Relaxed structures: amorphous Fe71P17B12

A learned potential made each cell by melting and quenching, and DFT then relaxed it at 0 K.

A cell of the glass, with its volume free (B12Fe69P16), relaxed in r2SCAN:
97
Lattice="10.2067 0 0 0 10.2067 0 0 0 10.2067" pbc="T T T"
B 3.072 0.655 0.009
Fe 6.956 2.311 0.223
P 3.153 4.709 0.209
Fe 8.8 10.175 0.209
Fe 5.89 5.072 0.401
Fe 6.482 7.661 0.355
B 8.642 8.076 0.39
Fe 0.963 0.569 0.472
P 8.204 4.253 0.612
Fe 6.432 10.142 0.655
Fe 4.354 9.058 0.786
P 9.931 6.433 1.08
Fe 9.474 2.415 1.165
Fe 4.342 1.61 1.369
Fe 0.445 8.574 1.424
Fe 1.82 3.174 1.472
B 2.716 7.888 1.472
B 8.019 1.026 1.828
Fe 7.747 6.094 1.775
P 5.77 3.308 1.914
Fe 4.756 6.721 1.866
Fe 1.918 5.922 2.005
B 9.683 0.344 2.073
Fe 3.944 4.405 2.238
B 5.9 8.595 2.201
Fe 8.073 8.978 2.249
Fe 2.611 10.021 2.195
B 4.963 10.079 2.475
Fe 10.017 4.476 2.572
Fe 6.338 1.305 2.828
Fe 7.9 3.129 2.912
Fe 0.708 1.706 3.104
P 2.987 2.08 3.114
Fe 9.491 7.021 3.266
Fe 1.826 7.916 3.504
Fe 4.129 8.398 3.464
Fe 6.541 7.235 3.669
Fe 0.197 9.544 3.797
Fe 2.204 4.07 3.89
P 7.663 5.252 3.866
Fe 8.6 0.925 3.958
P 4.407 5.806 3.961
B 2.009 0.448 4.133
Fe 4.932 3.144 4.182
P 0.999 5.946 4.253
Fe 6.374 9.556 4.323
Fe 4.275 0.586 4.377
P 8.407 8.522 4.496
Fe 10.08 3.131 4.71
P 6.534 1.505 5.103
Fe 2.54 2.145 5.417
Fe 9.218 5.739 5.377
Fe 2.905 6.738 5.436
Fe 7.246 3.654 5.481
Fe 6.015 5.81 5.616
Fe 0.519 0.807 5.72
Fe 2.416 9.405 5.658
Fe 0.414 7.742 5.832
Fe 4.694 8.456 5.907
Fe 4.066 4.578 6.114
Fe 1.435 4.678 6.102
Fe 8.553 1.789 6.32
Fe 6.931 7.906 6.338
Fe 8.918 9.436 6.45
Fe 4.952 2.3 6.572
P 9.389 3.928 6.672
P 4.097 0.194 6.955
Fe 6.583 0.158 7.027
B 0.781 9.449 7.067
B 5.987 4.238 7.154
Fe 7.803 5.213 7.304
P 4.207 6.672 7.328
Fe 0.806 2.69 7.382
P 2.975 3.097 7.395
P 8.796 7.259 7.413
Fe 2.258 7.914 7.653
Fe 6.949 2.448 7.94
Fe 0.235 5.791 7.898
Fe 2.05 0.507 8.11
Fe 9.536 0.67 8.222
Fe 2.585 5.206 8.237
Fe 6.16 6.378 8.427
Fe 5.195 8.791 8.485
Fe 7.694 8.788 8.736
Fe 4.779 3.678 8.799
Fe 8.948 3.557 8.852
B 6.829 4.326 8.882
Fe 0.056 8.594 8.898
B 7.13 0.623 9.004
Fe 4.87 1.015 9.075
P 0.478 2.302 9.514
Fe 2.663 2.592 9.511
Fe 8.49 6.273 9.511
Fe 3.972 6.93 9.708
Fe 2.326 8.982 9.857
Fe 1.53 6.792 9.955
Fe 0.677 4.551 10.056

A cell of the glass, with its volume free (B12Fe73P18), relaxed in r2SCAN:
103
Lattice="10.4187 0 0 0 10.4187 0 0 0 10.4187" pbc="T T T"
B 8.406 6.258 0.075
B 6.991 2.488 0.21
Fe 3.47 10.062 0.17
Fe 5.731 9.089 0.403
P 3.675 2.289 0.515
Fe 1.557 1.416 0.643
Fe 1.922 7.938 0.627
B 4.084 7.896 0.653
B 9.621 5.156 0.788
Fe 7.444 0.578 1.082
Fe 1.421 5.375 1.122
Fe 10.023 10.13 1.121
Fe 0.103 3.273 1.169
P 5.87 4.742 1.255
Fe 9.737 7.25 1.623
B 5.198 0.287 1.773
B 9.438 1.622 1.784
Fe 5.855 7.149 1.821
Fe 5.582 2.361 1.882
Fe 8.042 3.18 1.859
Fe 3.781 4.146 1.872
Fe 7.789 5.582 1.86
P 1.867 9.93 1.967
Fe 3.439 6.714 2.235
P 8.278 8.846 2.21
Fe 3.954 9.12 2.447
Fe 3.296 1.384 2.542
P 1.744 3.259 2.637
P 1.258 6.95 2.77
Fe 0.687 1.137 2.944
Fe 10.109 5.103 2.905
Fe 6.327 9.458 3.123
Fe 8.591 0.449 3.193
Fe 0.099 9.044 3.49
Fe 7.991 7.061 3.728
Fe 9.67 2.727 3.773
Fe 2.157 5.068 3.841
P 4.367 5.384 3.759
Fe 6.86 2.62 3.939
P 8.217 4.528 3.989
Fe 5.292 7.345 4.131
Fe 4.817 0.659 4.178
Fe 4.336 3.175 4.27
Fe 2.648 7.639 4.445
Fe 2.286 10.271 4.35
B 4.256 9.079 4.496
Fe 0.031 6.854 4.711
Fe 1.752 2.406 4.772
P 7.21 0.529 4.874
Fe 9.883 0.593 5.191
Fe 6.206 4.828 5.179
Fe 0.117 4.43 5.389
Fe 8.553 8.85 5.477
B 1.773 5.973 5.643
P 2.706 4.197 5.826
P 6.822 7.212 5.832
Fe 5.841 9.405 5.826
B 0.044 2.419 5.869
Fe 8.321 2.925 5.961
Fe 8.499 5.768 5.975
Fe 0.716 8.887 5.987
Fe 6.042 2.074 6.123
Fe 3.647 1.476 6.274
Fe 3.229 9.284 6.311
B 2.224 7.408 6.492
Fe 4.536 7.363 6.472
Fe 1.37 0.802 6.696
Fe 4.587 4.031 6.892
Fe 7.827 0.231 7.011
B 9.916 10.267 7.183
Fe 0.354 6.071 7.275
Fe 1.39 3.254 7.411
Fe 2.851 5.763 7.513
P 9.1 4.271 7.596
Fe 6.785 4.247 7.685
Fe 9.393 8.29 7.716
Fe 9.728 1.924 7.757
Fe 5.078 10.284 7.937
Fe 6.547 8.165 8.018
P 5.014 2.236 8.081
P 5.008 5.811 8.25
P 2.815 9.957 8.32
Fe 8.196 6.299 8.35
Fe 1.604 8.053 8.359
Fe 7.258 1.996 8.6
Fe 2.928 1.697 8.827
Fe 4.072 7.985 8.942
Fe 0.817 0.295 9.023
Fe 8.974 10.291 9.081
P 6.883 10.112 9.225
Fe 10.409 4.286 9.334
B 0.835 2.404 9.354
P 1.812 5.957 9.357
Fe 10.208 6.654 9.701
Fe 5.261 3.714 9.774
Fe 2.376 3.805 9.93
P 0.01 8.753 9.862
Fe 8.007 4.191 9.976
Fe 6.383 6.329 9.968
Fe 5.412 1.172 10.123
Fe 9.23 1.943 10.172
Fe 8.112 8.313 10.306
Fe 3.924 5.894 10.384

A cell of the glass, with its volume free (B12Fe69P16), relaxed in r2SCAN:
97
Lattice="10.2136 0 0 0 10.2136 0 0 0 10.2136" pbc="T T T"
Fe 7.447 0.317 0.078
P 9.306 2.053 0.068
P 5.588 2.311 0.136
Fe 4.038 8.233 0.095
Fe 5.135 0.238 0.24
Fe 1.406 0.149 0.434
P 2.354 6.662 0.507
Fe 3.218 2.091 0.877
Fe 2.211 4.458 0.872
Fe 8.45 8.456 0.895
Fe 0.116 6.569 1.067
Fe 5.112 4.152 1.215
Fe 7.971 4.593 1.458
P 3.508 9.956 1.537
Fe 0.843 2.464 1.608
Fe 6.379 6.601 1.579
Fe 9.487 0.644 1.739
Fe 6.939 1.897 1.944
B 8.445 6.604 1.858
Fe 2.249 8.241 1.923
Fe 5.93 9.015 1.913
P 0.058 4.478 2.096
Fe 4.075 6.193 2.087
P 0.202 8.868 2.1
B 7.743 10.002 2.282
Fe 4.587 1.364 2.776
Fe 1.743 5.983 2.924
Fe 1.779 0.321 2.959
B 2.306 2.253 3.005
Fe 3.72 3.762 3.172
B 7.505 5.898 3.162
B 8.224 1.169 3.417
Fe 8.498 3.37 3.424
Fe 5.994 4.583 3.434
Fe 7.891 7.945 3.399
B 3.183 7.452 3.564
Fe 9.534 5.863 3.801
Fe 3.807 9.381 3.819
Fe 5.452 7.397 3.91
Fe 0.171 1.705 3.964
Fe 1.254 3.874 4.004
Fe 9.394 9.696 4.032
Fe 6.654 9.996 4.023
Fe 1.209 8.101 4.2
Fe 6.189 2.198 4.367
Fe 3.636 5.706 4.555
Fe 3.224 1.835 4.822
B 4.941 0.617 4.876
B 7.302 3.722 5.099
Fe 7.415 5.732 5.248
P 9.346 7.64 5.232
B 5.21 9.079 5.323
Fe 8.337 1.74 5.428
Fe 1.708 10.157 5.444
P 2.748 3.961 5.666
Fe 9.403 4.017 5.685
Fe 3.181 7.873 5.654
Fe 1.164 5.973 5.768
Fe 7.053 8.093 5.841
Fe 5.225 4.068 5.886
P 5.211 6.493 6.006
P 0.415 1.873 6.144
B 5.07 1.858 6.197
Fe 6.488 0.249 6.371
Fe 9.261 10.021 6.486
Fe 3.984 10.196 6.63
Fe 0.592 8.219 6.928
Fe 7.072 3.042 7.05
Fe 3.429 5.513 7.208
Fe 8.953 6.535 7.152
Fe 1.085 3.924 7.3
B 2.49 8.993 7.332
Fe 3.358 2.441 7.37
B 2.28 7.2 7.435
Fe 1.263 0.445 7.759
Fe 6.476 6.108 7.795
Fe 4.229 7.793 7.913
P 7.836 0.919 8.015
Fe 9.49 2.329 7.981
P 8.908 4.508 7.959
Fe 7.835 8.684 8.095
Fe 5.58 1.545 8.264
P 5.513 9.517 8.442
Fe 5.16 3.877 8.547
Fe 1.107 5.959 8.673
P 2.782 4.052 8.935
Fe 3.251 0.231 8.959
P 9.77 7.832 9.066
Fe 1.767 8.351 9.234
Fe 9.683 10.146 9.218
Fe 1.396 2.26 9.365
Fe 7.548 3.401 9.557
Fe 4.155 5.854 9.625
Fe 8.417 6.188 9.694
Fe 6.296 7.815 9.744
Fe 10.087 4.203 9.937
P 6.361 5.346 9.949

A cell of the glass, with its volume free (B12Fe73P18), relaxed in r2SCAN:
103
Lattice="10.4392 0 0 0 10.4392 0 0 0 10.4392" pbc="T T T"
Fe 3.333 2.397 0.01
Fe 3.38 8.804 0.008
Fe 3.73 6.371 0.114
B 5.305 3.169 0.317
B 1.187 3.206 0.356
Fe 10.121 6.932 0.48
Fe 9.194 2.544 0.607
Fe 6.125 5.602 0.71
Fe 8.988 0.004 0.77
Fe 0.956 1.075 0.794
P 6.957 1.108 0.83
P 5.484 8.309 0.823
P 1.724 7.543 0.929
Fe 1.503 5.165 0.984
P 3.288 0.395 1.106
Fe 8.86 5.017 1.139
Fe 7.687 7.696 1.279
Fe 4.101 4.333 1.473
Fe 6.832 3.471 1.735
Fe 5.018 1.729 2.05
Fe 2.507 2.429 2.156
Fe 1.689 9.471 2.168
B 9.783 1.323 2.29
Fe 0.353 3.192 2.357
Fe 6.786 9.654 2.473
Fe 2.742 6.902 2.735
Fe 5.479 7.164 2.689
P 9.431 7.332 2.696
Fe 4.298 9.291 2.662
Fe 7.781 1.349 2.891
Fe 9.781 9.706 2.928
B 0.944 1.034 3.018
P 2.387 4.536 2.996
P 5.518 4.923 3.032
Fe 0.255 5.577 3.085
Fe 7.647 5.786 3.088
Fe 8.67 3.6 3.259
Fe 3.065 0.639 3.638
B 2.592 8.94 3.904
Fe 4.094 3.245 3.998
Fe 0.874 7.69 4.203
Fe 7.81 7.986 4.21
Fe 5.534 0.931 4.397
Fe 9.844 1.633 4.406
Fe 6.553 3.398 4.433
P 5.648 8.693 4.498
P 0.005 3.935 4.633
Fe 1.752 2.372 4.653
Fe 3.662 7.456 4.741
Fe 1.092 10.118 4.78
Fe 5.815 6.294 4.881
Fe 1.95 5.27 5.029
P 7.678 1.362 5.164
B 3.714 1.664 5.366
P 7.711 5.397 5.399
Fe 8.964 9.843 5.365
Fe 3.85 9.791 5.565
B 5.09 2.673 5.794
Fe 9.982 5.943 5.771
Fe 8.554 3.393 5.899
P 3.928 5.639 5.981
B 0.446 1.111 6.105
P 10.143 8.19 6.207
Fe 6.556 9.933 6.208
Fe 5.835 4.447 6.626
Fe 0.436 3.145 6.656
Fe 3.198 3.51 6.691
Fe 1.974 7.443 6.673
Fe 7.673 7.401 6.745
Fe 2.294 1.173 6.779
Fe 5.025 7.716 6.831
Fe 9.106 1.154 7.05
Fe 4.646 1.226 7.227
Fe 6.746 2.225 7.18
Fe 1.237 5.23 7.468
P 2.732 9.407 7.46
Fe 0.561 9.933 7.504
Fe 8.484 5.123 7.63
Fe 8.54 9.353 7.921
B 6.547 8.787 8
Fe 3.907 5.804 8.146
B 6.594 0.189 8.161
P 9.074 3.06 8.279
Fe 10.01 7.213 8.251
B 3.168 2.291 8.404
Fe 4.711 9.619 8.419
P 6.221 5.467 8.615
B 3.596 7.761 8.607
Fe 4.863 3.566 8.747
Fe 1.027 2.434 8.876
Fe 2.557 0.409 9.229
Fe 7.969 1.275 9.241
Fe 1.735 6.87 9.202
P 10.172 0.617 9.279
Fe 5.584 7.452 9.253
Fe 2.486 4.311 9.358
Fe 10.282 4.713 9.5
Fe 5.411 1.325 9.579
Fe 8.047 6.378 9.609
Fe 7.257 3.661 9.725
P 8.925 8.499 9.975
Fe 0.73 9.115 10.02
Fe 6.898 9.531 9.97
